Relaxed surfaces of BaO2 (I4/mmm)

Miller indices refer to the conventional cell with roughly a = 3.8 Å, c = 6.8 Å. A slab's termination, or an adsorbate's site, needn't be the most stable one. Unless it was free, the lattice is the bulk crystal's, which may come from another functional.

A (001) slab (5 Ba and 10 O atoms), relaxed in r2SCAN:
15
Lattice="3.8103 0 0 0 3.8103 0 0 0 30.9957" pbc="T T F"
O 0 0 7.902
Ba 1.905 1.905 8.672
O 0 0 9.393
O 1.905 1.905 11.328
Ba 0 0 12.066
O 1.905 1.905 12.807
O 0 0 14.758
Ba 1.905 1.905 15.498
O 0 0 16.238
O 1.905 1.905 18.189
Ba 0 0 18.93
O 1.905 1.905 19.668
O 0 0 21.603
Ba 1.905 1.905 22.324
O 0 0 23.093
